Relaxed structures: TaMn

Films of TaMn with (110) faces were cut to different thicknesses. Each has the bulk's composition, and bare surfaces. The in-plane lattice was held at the bulk's, and all atoms relaxed.

TaMn (Pm-3m), relaxed in r2SCAN:
{"group": "Pm-3m", "cell": {"a": 3.045}, "sites": [["Mn", "1b", 0.5, 0.5, 0.5], ["Ta", "1a", 0, 0, 0]]}

TaMn (Pm-3m), relaxed in PBEsol:
{"group": "Pm-3m", "cell": {"a": 3.026}, "sites": [["Mn", "1b", 0.5, 0.5, 0.5], ["Ta", "1a", 0, 0, 0]]}

TaMn (Pm-3m), relaxed in r2SCAN+rVV10:
{"group": "Pm-3m", "cell": {"a": 3.037}, "sites": [["Mn", "1b", 0.5, 0.5, 0.5], ["Ta", "1a", 0, 0, 0]]}

The (110) surface of TaMn (Pm-3m), 6.4 Å film, spin-polarized, relaxed in r2SCAN:
6
Lattice="3.0449 0 0 0 4.3061 0 0 0 17.2792" pbc="T T F"
Ta 0 2.153 6.408
Mn 1.522 0 6.537
Ta 0 0 8.64
Mn 1.522 2.153 8.64
Mn 1.522 0 10.742
Ta 0 2.153 10.872

The (110) surface of TaMn (Pm-3m), 6.4 Å film, spin-polarized, relaxed in PBEsol:
6
Lattice="3.0258 0 0 0 4.2792 0 0 0 17.2792" pbc="T T F"
Ta 0 2.14 6.475
Mn 1.513 0 6.621
Ta 0 0 8.64
Mn 1.513 2.14 8.64
Mn 1.513 0 10.658
Ta 0 2.14 10.804

The (110) surface of TaMn (Pm-3m), 6.4 Å film, spin-polarized, relaxed in r2SCAN+rVV10:
6
Lattice="3.0368 0 0 0 4.2947 0 0 0 17.2792" pbc="T T F"
Ta 0 2.147 6.413
Mn 1.518 0 6.542
Ta 0 0 8.64
Mn 1.518 2.147 8.64
Mn 1.518 0 10.738
Ta 0 2.147 10.866

The (110) surface of TaMn (Pm-3m), 8.6 Å film, spin-polarized, relaxed in r2SCAN:
8
Lattice="3.0449 0 0 0 4.3061 0 0 0 19.4188" pbc="T T F"
Ta 0 2.153 6.435
Mn 1.522 0 6.499
Ta 0 0 8.647
Mn 1.522 2.153 8.598
Mn 1.522 0 10.821
Ta 0 2.153 10.772
Mn 1.522 2.153 12.92
Ta 0 0 12.984

The (110) surface of TaMn (Pm-3m), 8.6 Å film, spin-polarized, relaxed in PBEsol:
8
Lattice="3.0258 0 0 0 4.2792 0 0 0 19.4188" pbc="T T F"
Ta 0 2.14 6.487
Mn 1.513 0 6.639
Ta 0 0 8.632
Mn 1.513 2.14 8.624
Mn 1.513 0 10.795
Ta 0 2.14 10.787
Mn 1.513 2.14 12.78
Ta 0 0 12.932

The (110) surface of TaMn (Pm-3m), 8.6 Å film, spin-polarized, relaxed in r2SCAN+rVV10:
8
Lattice="3.0368 0 0 0 4.2947 0 0 0 19.4188" pbc="T T F"
Ta 0 2.147 6.44
Mn 1.518 0 6.507
Ta 0 0 8.649
Mn 1.518 2.147 8.601
Mn 1.518 0 10.818
Ta 0 2.147 10.77
Mn 1.518 2.147 12.912
Ta 0 0 12.979

The (110) surface of TaMn (Pm-3m), 10.7 Å film, relaxed in r2SCAN:
10
Lattice="3.0449 0 0 0 4.3061 0 0 0 21.5584" pbc="T T F"
Ta 0 2.153 6.478
Mn 1.522 0 6.626
Ta 0 0 8.612
Mn 1.522 2.153 8.622
Mn 1.522 0 10.779
Ta 0 2.153 10.779
Ta 0 0 12.946
Mn 1.522 2.153 12.936
Mn 1.522 0 14.932
Ta 0 2.153 15.08

The (110) surface of TaMn (Pm-3m), 10.7 Å film, relaxed in PBEsol:
10
Lattice="3.0258 0 0 0 4.2792 0 0 0 21.5584" pbc="T T F"
Ta 0 2.14 6.498
Mn 1.513 0 6.658
Ta 0 0 8.627
Mn 1.513 2.14 8.635
Mn 1.513 0 10.779
Ta 0 2.14 10.779
Ta 0 0 12.932
Mn 1.513 2.14 12.923
Mn 1.513 0 14.9
Ta 0 2.14 15.06

The (110) surface of TaMn (Pm-3m), 10.7 Å film, relaxed in r2SCAN+rVV10:
10
Lattice="3.0368 0 0 0 4.2947 0 0 0 21.5584" pbc="T T F"
Ta 0 2.147 6.483
Mn 1.518 0 6.633
Ta 0 0 8.618
Mn 1.518 2.147 8.628
Mn 1.518 0 10.779
Ta 0 2.147 10.779
Ta 0 0 12.94
Mn 1.518 2.147 12.931
Mn 1.518 0 14.926
Ta 0 2.147 15.075

The (110) surface of TaMn (Pm-3m), 12.8 Å film, relaxed in r2SCAN:
12
Lattice="3.0449 0 0 0 4.3061 0 0 0 23.6979" pbc="T T F"
Ta 0 2.153 6.471
Mn 1.522 0 6.618
Ta 0 0 8.603
Mn 1.522 2.153 8.617
Mn 1.522 0 10.781
Ta 0 2.153 10.774
Ta 0 0 12.924
Mn 1.522 2.153 12.916
Mn 1.522 0 15.081
Ta 0 2.153 15.095
Mn 1.522 2.153 17.08
Ta 0 0 17.227

The (110) surface of TaMn (Pm-3m), 12.8 Å film, relaxed in PBEsol:
12
Lattice="3.0258 0 0 0 4.2792 0 0 0 23.6979" pbc="T T F"
Ta 0 2.14 6.498
Mn 1.513 0 6.658
Ta 0 0 8.624
Mn 1.513 2.14 8.637
Mn 1.513 0 10.787
Ta 0 2.14 10.78
Ta 0 0 12.918
Mn 1.513 2.14 12.911
Mn 1.513 0 15.061
Ta 0 2.14 15.074
Mn 1.513 2.14 17.04
Ta 0 0 17.2

The (110) surface of TaMn (Pm-3m), 12.8 Å film, relaxed in r2SCAN+rVV10:
12
Lattice="3.0368 0 0 0 4.2947 0 0 0 23.6979" pbc="T T F"
Ta 0 2.147 6.479
Mn 1.518 0 6.627
Ta 0 0 8.611
Mn 1.518 2.147 8.625
Mn 1.518 0 10.784
Ta 0 2.147 10.776
Ta 0 0 12.922
Mn 1.518 2.147 12.914
Mn 1.518 0 15.073
Ta 0 2.147 15.087
Mn 1.518 2.147 17.071
Ta 0 0 17.219
